Relaxed structures: R3m NiS(02-21) on I41/amd YSi2(001)

3 cells of NiS(02-21) on 6 of YSi2(001), with [10-1-2] along [1-10]; the film is strained by +0.8% and −4.7% in the plane and +2.0% along its normal. The learned potential PET-MAD placed the film on the substrate, for up to three pairs of terminations. DFT then relaxed up to 6 Å on each side of the interface, with the rest of the substrate held and the rest of the film rigid, and the same atoms of each slab alone.

The interface (45 Ni, 45 S, 48 Si and 24 Y atoms), relaxed in r2SCAN+rVV10:
162
Lattice="3.9527 3.9527 0 -11.8582 11.8582 0 0 0 40.32" pbc="T T F"
Si -1.973 3.947 7.288
Si 1.979 3.947 7.288
Si -5.926 7.899 7.288
Si -1.973 7.899 7.288
Si -9.879 11.852 7.288
Si -5.926 11.852 7.288
Y 0.004 1.973 8.384
Y -3.948 5.926 8.384
Y 0.004 5.926 8.384
Y -7.901 9.879 8.384
Y -3.948 9.879 8.384
Y -7.901 13.832 8.384
Si -1.973 3.949 9.576
Si 1.98 3.949 9.576
Si -5.926 7.902 9.576
Si -1.973 7.902 9.576
Si -9.879 11.854 9.576
Si -5.926 11.854 9.576
Si -1.973 1.973 10.825
Si -5.926 5.926 10.825
Si -1.973 5.926 10.825
Si -9.878 9.879 10.825
Si -5.926 9.879 10.825
Si -9.878 13.831 10.825
Y 0 3.951 12.016
Y 3.953 3.951 12.016
Y -3.953 7.904 12.016
Y 0 7.904 12.016
Y -7.905 11.857 12.016
Y -3.953 11.857 12.016
Si -1.976 1.976 13.134
Si 1.976 1.976 13.134
Si -5.929 5.929 13.134
Si -1.976 5.929 13.134
Si -9.882 9.882 13.134
Si -5.929 9.882 13.134
Si 0 1.976 14.386
Si -3.953 5.929 14.386
Si 0 5.929 14.386
Si -7.905 9.882 14.386
Si -3.953 9.882 14.386
Si -7.905 13.834 14.386
Y -5.932 7.872 15.52
Y -1.959 7.871 15.549
Y -9.911 11.901 15.55
Y -5.961 11.861 15.497
Y -1.948 3.934 15.566
Y 1.975 3.988 15.592
Si -3.922 5.825 16.749
Si -3.975 9.82 16.698
Si -7.952 9.869 16.676
Si 0.021 1.987 16.84
Si 0.021 5.92 16.798
Si -7.956 14.021 16.772
Si -7.925 11.938 17.814
Si -4.049 11.82 17.913
Si -3.932 7.826 17.981
Si 0.055 3.953 18.129
Si -0.026 7.871 18.148
Si -0.051 0.09 18.275
Y -5.962 9.733 18.816
Y -2.038 9.899 18.873
Y -9.805 9.949 18.983
Y -2.068 5.94 19.149
Y -2.034 2.057 19.325
Y 2.02 2.026 19.441
Si -7.665 11.901 20.126
Si -0.207 4.099 20.454
Si -3.815 7.882 20.614
Si -0.347 8.191 20.611
Si -11.662 11.741 20.675
Si -5.285 11.41 20.857
S -5.997 7.908 20.953
Ni -3.428 10.07 21.289
Ni -9.489 11.467 21.393
Ni -0.405 6.091 21.493
S -8.654 9.429 21.693
S 0.943 2.94 22.001
S 1.657 6.165 22.09
S -1.886 8.816 22.225
Ni -2.754 6.804 22.381
Ni -6.485 9.616 22.385
S -8.004 12.615 22.501
Ni -8.746 14.675 22.517
Ni -0.365 1.305 22.565
Ni -3.202 4.116 22.648
Ni -5.912 11.993 22.891
S -1.437 5.233 23.197
S -4.507 10.307 23.169
S -10.82 11.614 23.196
Ni 1.59 4.451 23.683
Ni -4.932 5.662 24.016
Ni -7.707 11.102 24.147
S -3.526 7.18 24.506
S -6.754 9.182 24.632
S -0.954 1.768 24.82
S 2.468 2.709 24.778
S 0.01 7.852 24.769
S -6.207 12.406 25.008
Ni -4.491 9.114 25.086
Ni -1.757 3.813 25.187
Ni -1.441 6.29 25.164
Ni -4.117 11.555 25.174
Ni -10.689 12.891 25.151
Ni -7.116 14.421 25.178
S -2.518 10.016 25.609
S 0.149 4.769 25.666
S -9.142 11.373 25.716
Ni 3.237 4.083 26.438
Ni -3.335 5.353 26.398
Ni -5.991 10.637 26.447
S -2.311 3.612 27.331
S -4.946 8.882 27.331
S -7.581 14.152 27.331
S 0.803 1.429 27.354
S -1.832 6.699 27.354
S -4.467 11.969 27.354
Ni -0.068 3.489 27.656
Ni 0.308 5.912 27.68
Ni -6.28 7.23 27.68
Ni -2.703 8.759 27.656
Ni -9.291 10.077 27.656
Ni -8.915 12.5 27.68
S 1.847 4.378 28.208
S -4.741 5.696 28.208
S -7.376 10.966 28.208
Ni -1.565 5.019 28.937
Ni -4.2 10.29 28.937
Ni -10.788 11.607 28.937
S -0.527 3.249 29.861
S -0.056 6.316 29.881
S -6.644 7.634 29.881
S -3.162 8.519 29.861
S -9.75 9.836 29.861
S -9.279 12.904 29.881
Ni 1.687 3.08 30.241
Ni 2.07 5.557 30.236
Ni -4.518 6.875 30.236
Ni -0.948 8.35 30.241
Ni -7.536 9.668 30.241
Ni -7.153 12.145 30.236
S 3.597 4.018 30.594
S -2.991 5.335 30.594
S -5.626 10.606 30.594
Ni 0.241 4.646 31.569
Ni -2.394 9.916 31.569
Ni -8.982 11.234 31.569
Ni -0.068 1.206 32.447
Ni -3.053 4.04 32.389
Ni -2.703 6.477 32.447
Ni -5.688 9.31 32.389
Ni -5.338 11.747 32.447
Ni -8.323 14.581 32.389
S 1.282 2.857 32.489
S 1.757 5.992 32.465
S -4.831 7.309 32.465
S -1.353 8.128 32.489
S -7.941 9.445 32.489
S -7.466 12.58 32.465
S -1.302 5 33.086
S -3.938 10.27 33.086
S -10.525 11.588 33.086

The strained slab of R3m NiS(02-21) alone (45 Ni and 45 S atoms), relaxed in r2SCAN+rVV10:
90
Lattice="3.9527 3.9527 0 -11.8582 11.8582 0 0 0 25.6" pbc="T T F"
S 1.075 2.433 7.004
S -1.56 7.703 7.004
S -8.148 9.021 7.005
S 1.245 5.821 7.644
S -5.343 7.139 7.644
S -7.978 12.409 7.644
Ni -0.053 4.062 7.666
Ni -2.688 9.332 7.666
Ni -9.276 10.649 7.666
Ni -3.635 3.881 8.128
Ni -6.27 9.151 8.128
Ni -8.905 14.421 8.128
Ni -0.458 1.439 8.176
Ni -3.093 6.709 8.176
Ni -5.728 11.98 8.176
S -1.784 4.913 8.58
S -4.42 10.183 8.58
S -11.008 11.501 8.58
Ni 1.544 4.484 9.384
Ni -5.043 5.802 9.384
Ni -7.679 11.072 9.384
S -0.953 1.806 10.312
S 2.417 2.661 10.273
S -3.589 7.076 10.312
S -0.218 7.931 10.273
S -6.806 9.249 10.273
S -6.224 12.347 10.312
Ni -1.907 3.849 10.603
Ni -1.536 6.264 10.617
Ni -4.542 9.12 10.603
Ni -4.171 11.534 10.617
Ni -10.759 12.852 10.617
Ni -7.177 14.39 10.603
S 0.056 4.774 11.103
S -2.579 10.044 11.103
S -9.167 11.361 11.103
Ni 3.2 4.05 11.935
Ni -3.388 5.368 11.935
Ni -6.023 10.638 11.935
S 0.779 1.402 12.829
S -2.335 3.585 12.806
S -1.857 6.672 12.829
S -4.97 8.855 12.806
S -4.492 11.942 12.829
S -7.606 14.125 12.806
Ni -0.093 3.462 13.13
Ni -2.728 8.732 13.13
Ni -9.316 10.05 13.13
Ni 0.283 5.886 13.154
Ni -6.305 7.203 13.154
Ni -8.94 12.473 13.154
S 1.822 4.351 13.683
S -4.766 5.669 13.683
S -7.401 10.939 13.683
Ni -1.59 4.992 14.411
Ni -4.225 10.263 14.411
Ni -10.813 11.58 14.411
S -0.552 3.222 15.336
S -3.187 8.492 15.336
S -9.775 9.809 15.336
S -0.081 6.289 15.356
S -6.669 7.607 15.356
S -9.304 12.877 15.356
Ni 1.663 3.053 15.715
Ni 2.045 5.531 15.71
Ni -4.543 6.848 15.71
Ni -0.972 8.323 15.715
Ni -7.56 9.641 15.715
Ni -7.178 12.118 15.71
S 3.572 3.991 16.069
S -3.015 5.309 16.069
S -5.651 10.579 16.069
Ni 0.217 4.619 17.043
Ni -2.418 9.89 17.043
Ni -9.006 11.207 17.043
Ni -0.093 1.179 17.921
Ni -3.077 4.013 17.864
S 1.732 5.965 17.939
Ni -2.728 6.45 17.921
S -4.855 7.282 17.939
Ni -5.712 9.283 17.864
Ni -5.363 11.72 17.921
S -7.491 12.553 17.939
Ni -8.348 14.554 17.864
S 1.257 2.83 17.963
S -1.378 8.101 17.963
S -7.966 9.418 17.963
S -1.327 4.973 18.56
S -3.962 10.243 18.56
S -10.55 11.561 18.56
